Relaxed point defects in HfZr3O8 (P-1)

Each is one defect in a periodic cell, named by the atoms that it adds and removes. Nearby atoms may have rearranged, and its site needn't be the most stable one. Unless it was free, the lattice is the bulk crystal's, which may come from another functional.

Hf in place of one O atom (Hf9O63Zr24, charge -1, atomic moments summing to 0.7 μB), loosely relaxed in r2SCAN:
96
Lattice="1.7818 10.4933 -0.0009 -9.3969 5.286 0.0016 -0.8749 -5.2375 10.4302" pbc="T T T"
Zr -7.587 9.038 0.061
Zr -3.382 3.77 0.221
Zr -2.436 9.011 0.203
Zr -6.722 14.291 0.194
O -2.582 1.884 0.946
O -1.684 7.102 0.919
O -5.895 12.5 0.903
O -6.752 7.286 1.095
O -0.271 0.102 1.27
O -4.526 5.444 1.298
O -3.97 8.034 1.324
O 1.099 7.985 1.326
O -3.488 10.702 1.264
O 0.297 2.74 1.422
O -4.921 2.796 1.353
O 0.819 5.297 1.383
O -6.109 9.971 1.377
O -2.22 4.562 1.65
O -7.266 4.557 1.659
O -1.267 9.732 1.727
Hf -3.774 1.154 2.409
Hf -8.139 6.286 2.439
Hf -2.938 6.405 2.375
Hf -7.066 11.733 2.354
Hf -7.406 8.92 2.731
Zr -5.59 4.203 2.836
Zr 0.409 9.351 2.842
Zr -4.593 9.493 2.757
Zr -0.647 4.187 2.964
O -2.092 0.8 3.499
O -1.232 6.133 3.468
O -5.389 11.37 3.474
O -6.406 6.074 3.568
O -4.459 2.554 3.874
O -9.183 5.1 3.947
O -3.569 7.789 3.866
O -7.835 12.949 3.884
O -4.019 5.195 3.952
O -8.78 7.721 3.967
O -3.048 10.446 3.967
O -6.804 3.459 4.314
O -0.765 8.681 4.344
O -5.921 8.772 4.303
O -1.782 3.364 4.406
Zr -0.948 1.507 5.043
Zr -6.023 1.562 4.999
Zr -0.022 6.714 5.017
Zr -5.167 6.834 5
Zr -2.473 8.996 5.443
Zr -8.514 3.745 5.458
Zr -3.418 3.753 5.485
Zr -7.711 9.022 5.543
O -2.693 1.803 6.125
O -7.732 1.879 6.123
O -6.888 7.122 6.127
O -1.748 7.07 6.116
O -5.397 0.146 6.511
O -0.271 0.092 6.502
O -4.52 5.416 6.498
O -0.7 -2.502 6.578
O 0.08 2.714 6.641
O -4.988 2.791 6.59
O 0.65 5.359 6.56
O -4.074 8.04 6.563
O -7.302 4.509 6.923
O -6.38 9.783 6.949
O -3.069 -0.81 6.968
O -2.181 4.45 6.988
Zr -8.942 1.152 7.61
Zr -8.08 6.403 7.615
Zr -2.915 6.38 7.622
Zr -3.827 1.123 7.651
Hf -1.365 -1.075 8.034
Hf -5.59 4.206 8.031
Hf -4.706 9.453 8.039
Hf -0.456 4.177 8.073
O -2.109 0.805 8.739
O -6.368 6.056 8.746
O -7.271 0.805 8.8
O -1.214 6.052 8.765
O -9.613 2.587 9.076
O -4.439 2.551 9.107
O -9.214 5.234 9.126
O -8.689 7.829 9.117
O -3.568 7.793 9.084
O -4.935 -0.084 9.175
O -4.033 5.152 9.151
O -8.279 10.455 9.165
O -6.784 3.384 9.399
O -2.527 -1.798 9.541
O -1.608 3.417 9.55
O -5.891 8.706 9.488
Zr -1.762 -3.672 10.248
Zr -6.045 1.586 10.239
Zr -5.135 6.822 10.207
Zr -0.865 1.524 10.256

Zr in place of one O atom (Hf8O63Zr25, charge +2), loosely relaxed in r2SCAN:
96
Lattice="1.7818 10.4933 -0.0009 -9.3969 5.286 0.0016 -0.8749 -5.2375 10.4302" pbc="T T T"
Zr -3.376 3.766 0.212
Zr -7.618 8.985 0.222
Zr -2.495 8.995 0.186
Zr -6.712 14.271 0.188
O -5.966 12.372 0.823
O -2.653 1.846 0.864
O -6.879 7.096 0.901
O -1.729 7.089 0.894
O -0.236 0.125 1.241
O -3.602 10.643 1.238
O 0.203 2.723 1.345
O -4.965 2.775 1.323
O -4.472 5.417 1.281
O 0.669 5.369 1.284
O -4.031 8.003 1.33
O 1.117 7.988 1.404
O -7.308 4.491 1.72
O -6.396 9.753 1.697
O -1.302 9.754 1.684
O -2.19 4.47 1.75
Hf -7.148 11.65 2.22
Hf -3.846 1.155 2.353
Hf -8.068 6.349 2.366
Hf -2.904 6.371 2.392
Zr -0.47 4.117 2.81
Zr -5.579 4.23 2.809
Zr -4.644 9.43 2.752
Zr 0.377 9.446 2.756
O -2.113 0.862 3.417
O -1.143 6.07 3.447
O -5.34 11.391 3.358
O -6.355 6.144 3.487
O -4.37 2.623 3.808
O -8.782 7.695 3.843
O -9.2 5.079 3.92
O -3.567 7.817 3.85
O -3.068 10.454 3.915
O -3.988 5.229 3.951
O -7.619 12.675 4.048
O -0.663 8.703 4.333
O -6.754 3.509 4.358
O -1.571 3.463 4.401
O -5.935 8.843 4.356
Zr -0.988 1.442 4.995
Zr -5.866 1.722 5.011
Zr -5.134 6.818 5.013
Zr -0.078 6.761 5.016
Zr -6.534 10.807 5.005
Zr -3.313 3.808 5.43
Zr -2.466 9.037 5.415
Zr -8.509 3.768 5.476
Zr -7.859 8.688 5.458
O -2.702 1.795 6.023
O -6.891 6.991 6.124
O -1.777 7.092 6.059
O -7.641 1.925 6.266
O 0.79 5.322 6.344
O -0.267 0.062 6.484
O -5.393 0.169 6.465
O -4.493 5.418 6.485
O -4.063 8.058 6.538
O -0.701 -2.521 6.601
O -4.899 2.838 6.571
O 0.037 2.642 6.69
O -3.063 -0.807 6.95
O -2.135 4.472 6.947
O -6.372 9.733 6.87
O -7.319 4.453 6.983
Zr -3.804 1.127 7.621
Zr -2.92 6.395 7.606
Zr -8.974 1.158 7.721
Zr -8.101 6.323 7.681
Hf -1.357 -1.099 8.04
Hf -5.594 4.197 8.049
Hf -4.688 9.449 8.027
Hf -0.477 4.149 8.081
O -2.072 0.827 8.679
O -6.345 6.057 8.72
O -1.166 6.081 8.661
O -7.245 0.798 8.751
O -4.913 -0.077 9.147
O -9.634 2.583 9.125
O -4.46 2.556 9.078
O -4.006 5.169 9.134
O -8.712 7.8 9.145
O -3.561 7.815 9.061
O -8.288 10.412 9.133
O -9.189 5.157 9.17
O -6.777 3.454 9.535
O -1.628 3.453 9.546
O -5.894 8.716 9.484
O -2.534 -1.771 9.552
Zr -1.812 -3.691 10.223
Zr -0.915 1.526 10.213
Zr -6.034 1.56 10.212
Zr -5.115 6.824 10.169

Zr in place of one O atom (Hf8O63Zr25, charge +4), loosely relaxed in r2SCAN:
96
Lattice="1.7818 10.4933 -0.0009 -9.3969 5.286 0.0016 -0.8749 -5.2375 10.4302" pbc="T T T"
Zr -3.391 3.772 0.194
Zr -7.612 8.981 0.241
Zr -2.509 8.995 0.176
Zr -6.706 14.291 0.178
O -2.664 1.855 0.847
O -5.952 12.402 0.823
O -6.877 7.097 0.912
O -1.732 7.085 0.9
O -0.235 0.128 1.233
O -3.624 10.648 1.241
O -4.972 2.78 1.32
O -4.461 5.423 1.276
O 0.669 5.369 1.308
O -4.038 7.998 1.326
O 0.208 2.718 1.376
O 1.119 7.996 1.4
O -7.299 4.503 1.714
O -6.397 9.779 1.729
O -1.327 9.763 1.677
O -2.208 4.448 1.768
Hf -7.144 11.678 2.165
Hf -3.848 1.166 2.325
Hf -8.063 6.338 2.376
Hf -2.902 6.372 2.392
Zr -4.612 9.415 2.737
Zr 0.352 9.461 2.724
Zr -0.521 4.101 2.786
Zr -5.575 4.24 2.808
O -2.106 0.878 3.384
O -5.351 11.386 3.42
O -1.116 6.045 3.454
O -6.358 6.141 3.517
O -4.338 2.635 3.801
O -3.562 7.824 3.843
O -9.209 5.043 3.91
O -8.753 7.678 3.899
O -3.056 10.477 3.912
O -3.976 5.239 3.955
O -7.627 12.532 4.047
O -6.733 3.476 4.345
O -0.635 8.695 4.339
O -1.536 3.459 4.434
O -5.93 8.866 4.356
Zr -6.501 10.799 4.938
Zr -1.03 1.4 4.996
Zr -5.731 1.738 5.024
Zr -5.112 6.824 5.014
Zr -0.102 6.761 5.047
Zr -3.288 3.835 5.434
Zr -2.452 9.046 5.419
Zr -8.491 3.762 5.459
Zr -7.924 8.605 5.517
O -2.735 1.784 6.002
O -1.786 7.101 6.065
O -7.664 1.859 6.155
O -6.874 7.039 6.173
O 0.755 5.304 6.37
O -0.262 0.049 6.483
O -5.376 0.183 6.456
O -4.491 5.431 6.489
O -4.062 8.075 6.53
O -0.669 -2.537 6.604
O -4.894 2.85 6.568
O 0.023 2.613 6.7
O -6.374 9.779 6.786
O -3.056 -0.811 6.955
O -7.314 4.437 6.965
O -2.137 4.475 6.96
Zr -3.793 1.126 7.644
Zr -2.927 6.405 7.62
Zr -9.007 1.167 7.749
Zr -8.113 6.293 7.719
Hf -1.355 -1.1 8.043
Hf -4.694 9.46 8.003
Hf -5.595 4.204 8.057
Hf -0.497 4.16 8.105
O -7.257 0.826 8.701
O -2.059 0.83 8.67
O -6.357 6.044 8.735
O -1.168 6.083 8.67
O -4.936 -0.07 9.133
O -9.629 2.58 9.139
O -4.468 2.561 9.078
O -4.009 5.181 9.135
O -8.72 7.807 9.147
O -3.568 7.833 9.055
O -8.285 10.425 9.121
O -9.19 5.152 9.187
O -5.906 8.728 9.447
O -6.783 3.46 9.544
O -2.527 -1.755 9.565
O -1.639 3.451 9.559
Zr -1.822 -3.681 10.234
Zr -0.926 1.529 10.219
Zr -6.047 1.561 10.207
Zr -5.112 6.838 10.159

Zr in place of one O atom (Hf8O63Zr25, charge +6), loosely relaxed in r2SCAN:
96
Lattice="1.7818 10.4933 -0.0009 -9.3969 5.286 0.0016 -0.8749 -5.2375 10.4302" pbc="T T T"
Zr -3.392 3.817 0.231
Zr -7.602 9.013 0.234
Zr -2.364 9.065 0.237
Zr -6.969 13.679 0.195
O -2.649 1.896 0.907
O -1.826 7.051 0.86
O -6.731 7.014 0.988
O -5.92 12.235 1.035
O 0.644 5.269 1.285
O -4.49 5.418 1.294
O -3.506 10.662 1.317
O 0.245 2.552 1.379
O -4.94 2.8 1.374
O -3.982 8.071 1.369
O -8.5 4.911 1.455
O 0.977 7.819 1.451
O -2.18 4.473 1.725
O -1.1 9.786 1.673
O -6.453 9.659 1.793
Hf -3.747 1.109 2.446
Hf -2.891 6.381 2.451
Hf -7.219 11.509 2.535
Hf -8.017 6.508 2.702
Zr -0.48 4.139 2.835
Zr -5.382 4.151 2.913
Zr -4.705 9.433 2.868
Zr 0.464 9.358 2.934
O -2.009 0.828 3.469
O -6.295 6.002 3.471
O -1.181 6.08 3.465
O -5.477 11.28 3.56
O -4.377 2.548 3.886
O -3.57 7.786 3.883
O -3.068 10.44 3.942
O -7.793 13.037 3.936
O -3.951 5.176 3.981
O -9.11 5.251 3.965
O -8.724 7.869 3.969
O -8.285 10.421 3.992
O -6.786 3.452 4.182
O -0.749 8.684 4.331
O -1.642 3.477 4.37
O -5.914 8.677 4.358
Zr -5.983 1.566 4.956
Zr -5.136 6.82 5.043
Zr -0.049 6.769 5.014
Zr -0.925 1.579 5.058
Zr -8.449 3.805 5.403
Zr -2.5 8.995 5.423
Zr -3.339 3.772 5.498
Zr -7.611 9.013 5.5
O -7.704 1.913 6.033
O -2.632 1.858 6.1
O -6.889 7.084 6.092
O -1.752 7.092 6.102
O -5.441 0.129 6.503
O -0.244 0.115 6.478
O -4.507 5.409 6.531
O 0.655 5.386 6.539
O -0.665 -2.466 6.592
O -4.974 2.796 6.566
O 0.207 2.766 6.623
O -4.075 8.038 6.581
O -3.076 -0.741 6.876
O -7.267 4.468 6.951
O -2.18 4.467 7
O -6.41 9.745 7.044
Zr -8.917 1.22 7.364
Zr -3.844 1.162 7.563
Zr -8.042 6.332 7.591
Zr -2.948 6.403 7.617
Hf -1.392 -0.995 7.906
Hf -4.63 9.462 8.014
Hf -0.514 4.137 8.05
Hf -5.564 4.239 8.06
O -2.12 0.808 8.645
O -7.129 0.906 8.704
O -1.215 6.058 8.684
O -6.338 6.168 8.778
O -4.342 2.653 9.044
O -8.82 7.615 9.098
O -3.643 7.871 9.111
O -4.862 -0.018 9.168
O -9.385 2.196 9.241
O -9.229 5.011 9.152
O -4 5.218 9.202
O -8.437 10.265 9.415
O -2.466 -1.806 9.481
O -1.586 3.394 9.577
O -6.708 3.486 9.601
O -5.929 9.025 9.799
Zr -1.965 -3.607 10.156
Zr -8.434 0.482 10.166
Zr -1.044 1.372 10.23
Zr -5.692 1.737 10.26
Zr -5.049 6.769 10.297

Zr in place of one O atom (Hf8O63Zr25, charge +3, atomic moments summing to 0.9 μB), loosely relaxed in r2SCAN:
96
Lattice="1.7818 10.4933 -0.0009 -9.3969 5.286 0.0016 -0.8749 -5.2375 10.4302" pbc="T T T"
Zr -3.375 3.773 0.206
Zr -7.61 8.987 0.236
Zr -2.5 8.999 0.183
Zr -6.708 14.279 0.184
O -5.954 12.391 0.837
O -2.653 1.852 0.852
O -6.874 7.1 0.908
O -1.733 7.089 0.891
O -0.234 0.126 1.234
O -3.613 10.649 1.248
O -4.961 2.78 1.327
O -4.468 5.421 1.278
O 0.668 5.376 1.289
O -4.036 8.008 1.33
O 0.21 2.725 1.362
O 1.112 7.994 1.393
O -7.303 4.498 1.717
O -6.392 9.779 1.711
O -1.309 9.759 1.681
O -2.191 4.466 1.756
Hf -7.163 11.675 2.195
Hf -3.835 1.159 2.334
Hf -8.067 6.346 2.371
Hf -2.903 6.372 2.389
Zr 0.372 9.447 2.747
Zr -0.48 4.112 2.811
Zr -5.579 4.238 2.808
Zr -4.634 9.427 2.755
O -2.106 0.867 3.402
O -1.144 6.065 3.448
O -5.372 11.376 3.441
O -6.355 6.142 3.498
O -4.355 2.622 3.811
O -3.569 7.827 3.847
O -9.2 5.061 3.913
O -8.783 7.675 3.869
O -3.063 10.478 3.914
O -3.983 5.234 3.954
O -7.642 12.658 4.031
O -0.662 8.708 4.335
O -5.951 8.848 4.347
O -6.732 3.484 4.352
O -1.56 3.463 4.415
Zr -1.006 1.42 4.998
Zr -5.773 1.719 5.012
Zr -5.124 6.82 5.013
Zr -0.098 6.767 5.016
Zr -6.605 10.793 4.964
Zr -3.295 3.825 5.436
Zr -2.461 9.039 5.421
Zr -8.5 3.758 5.455
Zr -7.88 8.616 5.493
O -2.72 1.793 6.015
O -6.876 6.98 6.148
O -1.785 7.096 6.062
O -7.665 1.857 6.163
O 0.784 5.319 6.335
O -0.263 0.05 6.48
O -5.38 0.178 6.458
O -4.488 5.422 6.49
O -4.065 8.067 6.536
O -0.673 -2.533 6.608
O -4.906 2.838 6.562
O 0.026 2.621 6.701
O -6.374 9.761 6.843
O -3.058 -0.811 6.953
O -7.322 4.421 6.982
O -2.134 4.473 6.957
Zr -3.796 1.125 7.635
Zr -2.92 6.403 7.618
Zr -8.985 1.165 7.744
Zr -8.107 6.301 7.698
Hf -1.351 -1.104 8.038
Hf -4.694 9.458 8.014
Hf -5.594 4.202 8.054
Hf -0.482 4.15 8.091
O -7.243 0.827 8.721
O -2.063 0.827 8.671
O -6.35 6.049 8.73
O -1.159 6.081 8.662
O -4.923 -0.07 9.141
O -9.622 2.577 9.137
O -4.46 2.563 9.074
O -4.006 5.179 9.139
O -8.712 7.801 9.146
O -3.563 7.825 9.061
O -8.28 10.419 9.12
O -9.19 5.151 9.177
O -6.774 3.461 9.546
O -1.632 3.454 9.549
O -5.896 8.726 9.472
O -2.525 -1.764 9.557
Zr -1.812 -3.685 10.228
Zr -0.921 1.528 10.211
Zr -6.035 1.567 10.213
Zr -5.112 6.833 10.168

Zr in place of one O atom (Hf8O63Zr25, charge +1, atomic moments summing to 0.8 μB), loosely relaxed in r2SCAN:
96
Lattice="1.7818 10.4933 -0.0009 -9.3969 5.286 0.0016 -0.8749 -5.2375 10.4302" pbc="T T T"
Zr -3.372 3.77 0.22
Zr -7.622 8.983 0.222
Zr -2.5 9 0.202
Zr -6.704 14.279 0.178
O -5.971 12.378 0.784
O -2.651 1.846 0.869
O -6.88 7.097 0.907
O -1.737 7.093 0.895
O -0.233 0.131 1.244
O -3.597 10.648 1.237
O -4.964 2.777 1.319
O -4.485 5.417 1.289
O 0.659 5.374 1.273
O 0.201 2.729 1.352
O -4.041 8.016 1.35
O 1.115 7.999 1.381
O -7.313 4.487 1.724
O -2.192 4.483 1.747
O -6.395 9.767 1.671
O -1.29 9.751 1.686
Hf -7.146 11.662 2.197
Hf -3.848 1.153 2.362
Hf -8.071 6.353 2.372
Hf -2.919 6.379 2.396
Zr -0.463 4.134 2.826
Zr -5.586 4.211 2.823
Zr 0.386 9.438 2.765
Zr -4.677 9.458 2.791
O -5.343 11.457 3.3
O -2.106 0.857 3.419
O -1.169 6.079 3.448
O -6.364 6.129 3.493
O -4.369 2.609 3.806
O -8.776 7.707 3.85
O -9.193 5.093 3.923
O -3.997 5.226 3.95
O -3.575 7.824 3.864
O -3.053 10.443 3.912
O -7.635 12.73 4.002
O -0.666 8.698 4.33
O -5.991 8.817 4.329
O -6.746 3.51 4.374
O -1.583 3.461 4.397
Zr -0.98 1.449 4.997
Zr -5.9 1.652 5.016
Zr -0.055 6.743 5.001
Zr -5.146 6.826 5.007
Zr -6.609 10.88 4.971
Zr -3.337 3.79 5.426
Zr -2.457 9.028 5.423
Zr -8.494 3.772 5.474
Zr -7.834 8.682 5.476
O -2.693 1.79 6.027
O -1.764 7.084 6.063
O -6.872 6.986 6.153
O -7.639 1.933 6.265
O 0.77 5.279 6.366
O -0.26 0.055 6.484
O -5.332 0.157 6.508
O -4.497 5.413 6.482
O -4.062 8.053 6.536
O -0.693 -2.529 6.595
O -4.898 2.826 6.584
O 0.03 2.62 6.694
O -2.145 4.461 6.943
O -6.353 9.748 6.869
O -3.036 -0.817 6.951
O -7.318 4.449 6.992
Zr -3.795 1.129 7.626
Zr -2.918 6.389 7.595
Zr -8.967 1.139 7.704
Zr -8.101 6.318 7.688
Hf -1.346 -1.11 8.039
Hf -5.588 4.19 8.049
Hf -4.68 9.459 8.015
Hf -0.476 4.147 8.067
O -2.06 0.816 8.683
O -6.339 6.054 8.719
O -1.169 6.076 8.663
O -7.237 0.803 8.758
O -9.632 2.574 9.123
O -4.456 2.555 9.092
O -4.004 5.166 9.134
O -8.713 7.802 9.138
O -3.552 7.813 9.055
O -8.292 10.41 9.136
O -4.903 -0.074 9.163
O -9.18 5.154 9.171
O -6.777 3.452 9.535
O -1.635 3.454 9.542
O -5.882 8.723 9.479
O -2.53 -1.775 9.555
Zr -1.812 -3.693 10.222
Zr -0.921 1.534 10.21
Zr -6.031 1.562 10.22
Zr -5.107 6.825 10.164

Zr in place of one O atom (Hf8O63Zr25, charge +5, atomic moments summing to 0.8 μB), loosely relaxed in r2SCAN:
96
Lattice="1.7818 10.4933 -0.0009 -9.3969 5.286 0.0016 -0.8749 -5.2375 10.4302" pbc="T T T"
Zr -3.365 3.794 0.227
Zr -7.608 8.994 0.24
Zr -2.37 9.07 0.234
Zr -6.988 13.769 0.161
O -1.825 7.046 0.845
O -2.626 1.872 0.902
O -6.747 7.018 1.027
O -5.913 12.327 1.066
O 0.651 5.278 1.283
O -4.501 5.409 1.291
O -3.517 10.675 1.312
O 0.227 2.628 1.411
O -4.909 2.795 1.385
O -8.873 5.086 1.427
O -3.985 8.069 1.361
O 0.958 7.82 1.456
O -2.189 4.475 1.738
O -1.13 9.771 1.702
O -6.427 9.699 1.759
Hf -3.741 1.109 2.439
Hf -2.892 6.387 2.434
Hf -7.209 11.537 2.501
Hf -8.057 6.528 2.681
Zr -0.477 4.153 2.841
Zr -5.368 4.142 2.926
Zr -4.701 9.439 2.857
Zr 0.5 9.376 2.905
O -1.988 0.848 3.452
O -6.332 5.962 3.469
O -1.184 6.102 3.459
O -5.48 11.275 3.568
O -4.374 2.538 3.901
O -3.57 7.783 3.876
O -3.068 10.436 3.943
O -7.778 13.048 3.931
O -9.093 5.248 4.007
O -3.951 5.176 3.983
O -8.727 7.876 3.973
O -8.276 10.431 3.975
O -6.785 3.433 4.191
O -5.921 8.661 4.331
O -0.72 8.708 4.344
O -1.638 3.483 4.384
Zr -5.998 1.556 4.97
Zr -5.149 6.812 5.027
Zr -0.034 6.782 5.001
Zr -0.92 1.57 5.061
Zr -8.451 3.786 5.426
Zr -2.481 8.988 5.417
Zr -3.34 3.763 5.501
Zr -7.606 9.017 5.489
O -2.634 1.842 6.099
O -7.717 1.887 6.064
O -6.888 7.082 6.089
O -1.743 7.081 6.092
O -5.426 0.121 6.502
O -0.249 0.108 6.498
O -4.511 5.404 6.525
O 0.65 5.374 6.506
O -0.664 -2.482 6.62
O -4.971 2.788 6.577
O 0.205 2.76 6.602
O -4.07 8.029 6.57
O -3.079 -0.761 6.906
O -7.261 4.47 6.951
O -2.191 4.458 7.007
O -6.397 9.724 7.026
Zr -8.94 1.184 7.424
Zr -3.84 1.153 7.576
Zr -8.043 6.335 7.595
Zr -2.943 6.4 7.616
Hf -1.387 -1.006 7.933
Hf -0.507 4.133 8.031
Hf -4.621 9.452 8.013
Hf -5.563 4.237 8.065
O -2.11 0.811 8.657
O -7.122 0.88 8.703
O -1.219 6.057 8.696
O -6.344 6.155 8.783
O -4.347 2.646 9.054
O -8.827 7.631 9.07
O -3.607 7.858 9.104
O -4.847 -0.029 9.172
O -9.218 5.016 9.157
O -4.008 5.219 9.201
O -8.378 10.296 9.224
O -9.368 2.198 9.285
O -2.431 -1.829 9.51
O -1.568 3.425 9.597
O -6.713 3.475 9.594
O -5.858 8.947 9.781
Zr -1.91 -3.654 10.17
Zr -8.416 0.382 10.201
Zr -1.011 1.39 10.242
Zr -5.726 1.729 10.255
Zr -5.075 6.803 10.293

One O vacancy (Hf16O127Zr48, charge +2), loosely relaxed in r2SCAN:
191
Lattice="-8.506 10.5327 0.0011 -10.2717 0.0485 10.4317 10.3038 -0.0302 10.4278" pbc="T T T"
O -0.194 0.129 1.287
O -4.47 5.384 1.272
O -2.174 4.45 1.741
O -6.389 9.75 1.736
Hf 1.366 1.092 2.399
Hf -2.915 6.357 2.389
Zr -5.569 4.166 2.828
Zr -9.833 9.436 2.818
O -2.066 0.841 3.474
O -6.337 6.078 3.501
O -4.412 2.518 3.861
O 0.76 2.52 3.869
O -3.981 5.158 3.944
O -8.68 7.788 3.865
O -3.54 7.77 3.868
O -8.239 10.434 3.946
O -5.884 8.674 4.311
O -6.746 3.462 4.351
O -1.556 3.451 4.376
O -11.004 8.74 4.352
Zr -6.021 1.546 4.989
Zr -0.869 1.515 4.976
Zr -10.281 6.81 4.993
Zr -5.13 6.791 4.995
Zr 1.769 3.865 5.332
Zr -3.328 3.737 5.441
Zr -7.603 8.998 5.421
Zr -2.436 8.971 5.441
O -2.562 1.824 6.107
O -6.826 7.141 6.145
O -1.72 7.07 6.084
O 4.927 0.097 6.441
O -5.375 0.127 6.488
O -0.262 0.082 6.504
O 0.554 2.63 6.526
O -9.625 5.387 6.494
O -4.458 5.368 6.499
O 0.643 5.356 6.47
O -4.911 2.765 6.565
O -9.186 8.024 6.564
O -4.042 8.028 6.567
O -6.315 9.906 6.787
O 2.979 4.338 6.928
O -2.092 4.426 6.938
O -7.274 4.466 6.942
O -11.562 9.71 6.957
O -1.259 9.676 6.964
Zr -3.79 1.116 7.609
Zr 6.521 1.074 7.612
Zr 2.242 6.34 7.61
Zr -8.046 6.378 7.616
Zr -2.892 6.355 7.61
Zr 1.237 0.999 7.76
Hf -10.706 4.191 8.047
Hf -5.571 4.177 8.038
Hf -9.875 9.412 8.024
Hf -4.669 9.447 7.997
Hf -14.971 9.462 8.039
Hf -0.411 4.169 8.057
O 3.102 0.891 8.563
O -7.211 0.819 8.707
O -2.048 0.797 8.696
O -1.153 6.031 8.693
O -11.456 6.088 8.692
O -6.317 6.064 8.711
O -4.443 2.539 9.083
O 0.66 2.522 9.104
O 5.844 2.499 9.062
O -9.578 2.551 9.095
O -13.845 7.819 9.085
O -8.706 7.807 9.084
O -3.55 7.789 9.07
O 1.595 7.757 9.078
O -3.155 10.395 9.128
O 1.146 5.117 9.15
O -9.149 5.16 9.163
O -4.001 5.156 9.156
O -13.402 10.431 9.157
O -8.26 10.404 9.151
O -6.754 3.464 9.546
O -1.615 3.468 9.54
O -16.151 8.744 9.545
O -11.025 8.719 9.539
O -5.89 8.748 9.462
O -0.72 8.691 9.538
O 3.545 3.445 9.557
O -11.891 3.487 9.552
Zr -6.016 1.549 10.21
Zr 4.271 1.527 10.205
Zr -11.156 1.569 10.221
Zr -0.902 1.554 10.237
Zr -15.421 6.828 10.209
Zr -10.282 6.812 10.21
Zr -5.112 6.811 10.191
Zr 0.025 6.785 10.221
Zr 6.951 3.703 10.634
Zr -8.474 3.76 10.65
Zr -3.348 3.769 10.645
Zr -12.745 9.019 10.644
Zr -2.443 8.994 10.64
Zr 1.821 3.73 10.66
Zr -7.577 8.993 10.662
Zr 2.713 8.974 10.65
O 2.531 1.787 11.274
O 7.688 1.785 11.308
O -2.604 1.851 11.294
O -12.001 7.107 11.318
O -6.824 7.113 11.321
O -1.712 7.076 11.304
O 3.44 7.054 11.321
O -7.711 1.86 11.363
O -5.343 0.15 11.708
O -0.194 0.129 11.684
O 4.951 0.115 11.682
O -9.588 5.422 11.705
O -4.474 5.402 11.707
O 0.699 5.383 11.701
O 0.238 2.742 11.784
O 5.373 2.711 11.763
O -10.047 2.776 11.785
O -4.906 2.767 11.781
O -14.313 8.039 11.783
O -9.151 8.025 11.769
O -4.019 8.011 11.76
O 1.131 7.991 11.775
O -11.517 9.763 12.13
O 2.997 4.44 12.175
O -7.294 4.49 12.186
O -2.153 4.473 12.163
O -6.395 9.733 12.155
O -1.252 9.715 12.161
Hf -3.742 1.1 12.767
Hf 1.369 1.099 12.818
Hf 6.507 1.077 12.811
Hf 2.262 6.342 12.828
Hf -8.027 6.403 12.803
Hf -2.886 6.366 12.814
Zr -10.726 4.209 13.222
Zr -5.572 4.187 13.247
Zr -4.665 9.428 13.244
Zr -9.797 9.456 13.244
Zr -0.415 4.168 13.251
Zr -14.959 9.45 13.259
O -2.044 0.85 13.881
O 3.088 0.824 13.89
O -11.466 6.132 13.901
O -6.35 6.059 13.945
O -1.174 6.093 13.898
O -7.233 0.823 14.063
O -4.378 2.517 14.259
O 0.731 2.509 14.291
O -9.13 5.237 14.345
O -8.668 7.806 14.279
O -3.532 7.767 14.283
O -13.316 10.451 14.332
O -3.989 5.157 14.368
O 1.168 5.152 14.37
O -8.216 10.439 14.363
O -3.083 10.412 14.36
O -6.76 3.348 14.848
O -1.585 3.47 14.785
O -5.851 8.712 14.764
O -10.989 8.758 14.77
Zr -5.793 1.516 15.332
Zr -0.854 1.536 15.416
Zr -5.115 6.8 15.428
Zr -10.273 6.856 15.408
Zr 1.819 3.724 15.865
Zr -3.295 3.77 15.881
Zr -7.578 9.01 15.865
Zr -2.446 8.988 15.856
O -2.616 1.82 16.488
O 2.551 1.802 16.514
O -6.862 7.069 16.506
O -1.715 7.062 16.505
O -0.22 0.112 16.915
O -4.469 5.373 16.922
O -4.944 2.757 16.966
O 0.226 2.75 17.001
O -9.173 8.04 16.996
O -4.035 8.018 16.993
O -2.127 4.436 17.396
O -6.383 9.704 17.381
Zr 1.369 1.098 18.037
Zr -2.886 6.371 18.045
Hf -5.563 4.179 18.458
Hf -9.8 9.447 18.47
O -2.041 0.816 19.123
O -6.306 6.067 19.104
O -4.001 5.148 19.582
O -8.248 10.413 19.593
